Relaxed structures: Pnma Sb2S3(100) on I41/a BaWO4(001)

3 cells of Sb2S3(100) on 4 of BaWO4(001), with [010] along [100]; the film is strained by +0.0% and −2.6% in the plane and +1.4% along its normal. The learned potential PET-MAD placed the film on the substrate, for up to three pairs of terminations. DFT then relaxed up to 6 Å on each side of the interface, with the rest of the substrate held and the rest of the film rigid, and the same atoms of each slab alone.

The interface (24 Ba, 96 O, 72 S, 48 Sb and 24 W atoms), relaxed in r2SCAN+rVV10:
264
Lattice="11.2181 0 0 0 11.2181 0 0 0 56" pbc="T T F"
O 4.385 2.014 7.107
O 9.994 2.014 7.107
O 1.208 3.602 7.106
O 6.817 3.602 7.106
O 4.385 7.623 7.107
O 9.994 7.623 7.107
O 1.208 9.211 7.106
O 6.817 9.211 7.106
Ba 2.805 5.607 8.027
Ba 8.414 5.607 8.027
Ba 2.805 11.217 8.027
Ba 8.414 11.217 8.027
W 5.605 2.802 8.112
W 11.214 2.802 8.112
W 5.605 8.411 8.112
W 11.214 8.411 8.112
O 0.81 1.493 9.046
O 6.419 1.493 9.046
O 0.81 7.102 9.046
O 6.419 7.102 9.046
O 4.795 4.106 9.057
O 10.404 4.106 9.057
O 4.795 9.715 9.057
O 10.404 9.715 9.057
O 3.533 1.507 10.182
O 9.142 1.507 10.182
O 2.076 4.098 10.181
O 7.685 4.098 10.181
O 3.533 7.116 10.182
O 9.142 7.116 10.182
O 2.076 9.707 10.181
O 7.685 9.707 10.181
Ba 0.001 0 11.169
Ba 5.61 0 11.169
W 2.805 2.803 11.171
W 8.414 2.803 11.171
Ba 0.001 5.609 11.169
Ba 5.61 5.609 11.169
W 2.805 8.412 11.171
W 8.414 8.412 11.171
O 1.509 2.088 12.168
O 7.118 2.088 12.168
O 4.1 3.521 12.168
O 9.709 3.521 12.168
O 1.509 7.697 12.168
O 7.118 7.697 12.168
O 4.1 9.13 12.168
O 9.709 9.13 12.168
O 4.1 0.717 13.308
O 9.709 0.717 13.308
O 1.509 4.892 13.308
O 7.118 4.892 13.308
O 4.1 6.326 13.308
O 9.709 6.326 13.308
O 1.509 10.501 13.308
O 7.118 10.501 13.308
W 2.804 0 14.308
W 8.414 0 14.308
Ba 0 2.804 14.308
Ba 5.609 2.804 14.308
W 2.804 5.609 14.308
W 8.414 5.609 14.308
Ba 0 8.414 14.308
Ba 5.609 8.414 14.308
O 2.088 1.295 15.308
O 7.697 1.295 15.308
O 3.521 4.314 15.308
O 9.13 4.314 15.308
O 2.088 6.904 15.308
O 7.697 6.904 15.308
O 3.521 9.923 15.308
O 9.13 9.923 15.308
O 4.892 1.295 16.448
O 10.501 1.295 16.448
O 0.717 4.314 16.448
O 6.326 4.314 16.448
O 4.892 6.904 16.448
O 10.501 6.904 16.448
O 0.717 9.923 16.448
O 6.326 9.923 16.448
W 0 0 17.448
W 5.609 0 17.448
Ba 2.804 2.804 17.448
Ba 8.414 2.804 17.448
W 0 5.609 17.448
W 5.609 5.609 17.448
Ba 2.804 8.414 17.448
Ba 8.414 8.414 17.448
O 1.295 0.717 18.448
O 6.904 0.717 18.448
O 4.314 4.892 18.448
O 9.923 4.892 18.448
O 1.295 6.326 18.448
O 6.904 6.326 18.448
O 4.314 10.501 18.448
O 9.923 10.501 18.448
O 4.314 2.088 19.588
O 9.923 2.088 19.588
O 1.295 3.521 19.588
O 6.904 3.521 19.588
O 4.314 7.697 19.588
O 9.923 7.697 19.588
O 1.295 9.13 19.588
O 6.904 9.13 19.588
Ba 2.81 5.606 20.544
Ba 8.418 5.622 20.533
Ba 8.396 0 20.604
W 0.001 2.803 20.585
W 5.609 2.806 20.59
W 0.001 8.411 20.586
W 5.609 8.413 20.591
Ba 2.812 11.215 20.595
O 0.719 1.508 21.584
O 6.321 1.519 21.6
O 4.877 4.085 21.602
O 10.48 4.075 21.598
O 0.75 7.125 21.58
O 6.365 7.135 21.587
O 4.896 9.717 21.584
O 10.48 9.711 21.562
O 2.022 4.139 22.638
O 7.648 4.193 22.614
O 3.672 7.095 22.564
O 9.244 7.106 22.575
O 2.001 9.675 22.688
O 7.623 9.717 22.747
O 3.572 1.499 22.77
O 9.122 1.495 22.792
W 2.769 2.852 23.64
W 8.361 2.895 23.628
W 2.831 8.334 23.567
W 8.464 8.366 23.599
Ba 5.617 5.63 23.723
Ba 11.192 5.623 23.702
Ba 0.004 11.174 23.709
Ba 5.603 11.174 23.813
O 1.452 2.174 24.62
O 7.018 2.32 24.622
O 1.675 7.457 24.575
O 7.316 7.523 24.649
O 4.069 9.059 24.585
O 9.762 9.066 24.56
O 3.929 3.638 24.723
O 9.562 3.654 24.692
S 3.498 0.528 26.677
S 7.204 0.428 26.835
S 10.918 0.54 26.852
Sb 1.603 2.229 27.381
Sb 5.36 2.232 27.433
Sb 9.052 2.271 27.489
S 5.366 8.815 27.523
S 1.565 8.882 27.486
S 9.072 8.841 27.633
S 10.923 4.046 28.572
S 3.492 4.08 28.598
S 7.205 4.098 28.633
Sb 3.478 10.014 28.635
Sb 7.182 10.013 28.783
Sb 10.956 9.99 28.795
Sb 1.609 6.288 29.497
Sb 5.338 6.284 29.53
Sb 9.068 6.31 29.523
S 1.626 1.303 29.675
S 5.336 1.315 29.707
S 9.05 1.304 29.741
S 3.45 7.669 30.546
S 7.208 7.615 30.627
S 10.966 7.65 30.581
Sb 3.466 3.003 30.822
Sb 10.954 3.006 30.825
Sb 7.202 3.059 30.881
S 1.591 4.829 31.508
S 9.105 4.822 31.544
S 5.318 4.839 31.562
S 3.466 10.448 32.549
S 7.205 10.448 32.549
S 10.945 10.448 32.549
Sb 1.6 8.697 33.233
Sb 5.339 8.697 33.233
Sb 9.078 8.697 33.233
S 1.599 2.025 33.468
S 5.339 2.025 33.468
S 9.078 2.025 33.468
S 3.468 6.91 34.381
S 7.207 6.91 34.381
S 10.946 6.91 34.381
Sb 3.469 0.738 34.584
Sb 7.208 0.738 34.584
Sb 10.947 0.738 34.584
Sb 1.597 4.629 35.275
Sb 5.337 4.629 35.275
Sb 9.076 4.629 35.275
S 1.596 9.696 35.488
S 5.336 9.696 35.488
S 9.075 9.696 35.488
S 3.468 3.365 36.411
S 7.207 3.365 36.411
S 10.947 3.365 36.411
Sb 3.468 7.897 36.645
Sb 7.207 7.897 36.645
Sb 10.947 7.897 36.645
S 1.596 6.143 37.313
S 5.336 6.143 37.313
S 9.075 6.143 37.313
S 3.469 0.545 38.355
S 7.208 0.545 38.355
S 10.948 0.545 38.355
Sb 1.598 2.292 39.037
Sb 5.337 2.292 39.037
Sb 9.076 2.292 39.037
S 1.596 8.966 39.276
S 5.336 8.966 39.276
S 9.075 8.966 39.276
S 3.466 4.08 40.188
S 7.206 4.08 40.188
S 10.945 4.08 40.188
Sb 3.466 10.252 40.389
Sb 7.205 10.252 40.389
Sb 10.944 10.252 40.389
Sb 1.598 6.351 41.089
Sb 5.337 6.351 41.089
Sb 9.077 6.351 41.089
S 1.6 1.298 41.296
S 5.339 1.298 41.296
S 9.079 1.298 41.296
S 3.467 7.626 42.208
S 7.206 7.626 42.208
S 10.945 7.626 42.208
Sb 3.469 3.092 42.446
Sb 7.208 3.092 42.446
Sb 10.947 3.092 42.446
S 1.6 4.845 43.128
S 5.34 4.845 43.128
S 9.079 4.845 43.128
S 3.472 10.503 44.102
S 7.211 10.503 44.102
S 10.951 10.503 44.102
Sb 1.603 8.702 44.804
Sb 5.342 8.702 44.804
Sb 9.082 8.702 44.804
S 1.599 2.094 45.128
S 5.338 2.094 45.128
S 9.078 2.094 45.128
S 3.474 6.973 45.938
S 7.214 6.973 45.938
S 10.953 6.973 45.938
Sb 3.47 0.693 46.167
Sb 7.209 0.693 46.167
Sb 10.948 0.693 46.167
Sb 1.6 4.439 46.968
Sb 5.339 4.439 46.968
Sb 9.079 4.439 46.968
S 1.6 9.756 47.03
S 5.339 9.756 47.03
S 9.079 9.756 47.03
S 3.47 3.3 48.178
S 7.209 3.3 48.178
S 10.948 3.3 48.178
Sb 3.469 7.868 48.213
Sb 7.208 7.868 48.213
Sb 10.947 7.868 48.213
S 1.599 6.196 48.916
S 5.338 6.196 48.916
S 9.078 6.196 48.916

The strained slab of Pnma Sb2S3(100) alone (72 S and 48 Sb atoms), relaxed in r2SCAN+rVV10:
120
Lattice="11.2181 0 0 0 11.2181 0 0 0 35.84" pbc="T T F"
S 3.458 0.514 6.829
S 7.196 0.513 6.83
S 10.937 0.514 6.829
Sb 1.588 2.197 7.547
Sb 5.327 2.198 7.546
Sb 9.066 2.196 7.549
S 1.588 8.832 7.588
S 5.328 8.833 7.587
S 9.068 8.832 7.587
S 3.457 4.052 8.718
S 7.197 4.053 8.716
S 10.937 4.051 8.719
Sb 3.458 10.011 8.761
Sb 7.198 10.011 8.761
Sb 10.937 10.011 8.761
Sb 1.588 6.273 9.596
Sb 5.327 6.272 9.596
Sb 9.066 6.273 9.596
S 1.587 1.284 9.807
S 5.326 1.284 9.806
S 9.066 1.283 9.809
S 3.458 7.634 10.647
S 7.196 7.634 10.647
S 10.936 7.634 10.646
Sb 3.457 3.023 10.955
Sb 7.197 3.025 10.954
Sb 10.936 3.023 10.956
S 1.587 4.827 11.638
S 5.327 4.827 11.638
S 9.067 4.827 11.638
S 3.454 10.39 12.632
S 7.194 10.39 12.632
S 10.933 10.39 12.632
Sb 1.588 8.639 13.316
Sb 5.327 8.639 13.316
Sb 9.067 8.639 13.316
S 1.587 1.967 13.551
S 5.327 1.967 13.551
S 9.066 1.967 13.551
S 3.456 6.853 14.465
S 7.195 6.853 14.465
S 10.934 6.853 14.465
Sb 3.457 0.681 14.668
Sb 7.196 0.681 14.668
Sb 10.936 0.681 14.668
Sb 1.586 4.571 15.359
Sb 5.325 4.571 15.359
Sb 9.064 4.571 15.359
S 1.585 9.638 15.571
S 5.324 9.638 15.571
S 9.063 9.638 15.571
S 3.456 3.308 16.495
S 7.196 3.308 16.495
S 10.935 3.308 16.495
Sb 3.456 7.84 16.729
Sb 7.196 7.84 16.729
Sb 10.935 7.84 16.729
S 1.584 6.085 17.396
S 5.324 6.085 17.396
S 9.063 6.085 17.396
S 3.457 0.487 18.438
S 7.197 0.487 18.438
S 10.936 0.487 18.438
Sb 1.586 2.235 19.12
Sb 5.325 2.235 19.12
Sb 9.064 2.235 19.12
S 1.584 8.908 19.359
S 5.324 8.908 19.359
S 9.063 8.908 19.359
S 3.455 4.022 20.272
S 7.194 4.022 20.272
S 10.933 4.022 20.272
Sb 3.454 10.194 20.472
Sb 7.193 10.194 20.472
Sb 10.933 10.194 20.472
Sb 1.586 6.293 21.173
Sb 5.325 6.293 21.173
Sb 9.065 6.293 21.173
S 1.588 1.24 21.379
S 5.327 1.24 21.379
S 9.067 1.24 21.379
S 3.455 7.568 22.291
S 7.194 7.568 22.291
S 10.934 7.568 22.291
Sb 3.457 3.034 22.529
Sb 7.196 3.034 22.529
Sb 10.935 3.034 22.529
S 1.589 4.788 23.211
S 5.328 4.788 23.211
S 9.067 4.788 23.211
S 3.46 10.445 24.186
S 7.199 10.445 24.186
S 10.939 10.445 24.186
Sb 1.591 8.645 24.887
Sb 5.33 8.645 24.887
Sb 9.07 8.645 24.887
S 1.587 2.037 25.211
S 5.327 2.037 25.211
S 9.066 2.037 25.211
S 3.462 6.916 26.021
S 7.202 6.916 26.021
S 10.941 6.916 26.021
Sb 3.458 0.635 26.25
Sb 7.197 0.635 26.25
Sb 10.937 0.635 26.25
Sb 1.588 4.382 27.051
Sb 5.328 4.382 27.051
Sb 9.067 4.382 27.051
S 1.588 9.698 27.113
S 5.327 9.698 27.113
S 9.067 9.698 27.113
S 3.458 3.242 28.261
S 7.197 3.242 28.261
S 10.936 3.242 28.261
Sb 3.457 7.81 28.296
Sb 7.196 7.81 28.296
Sb 10.936 7.81 28.296
S 1.587 6.138 29
S 5.327 6.138 29
S 9.066 6.138 29
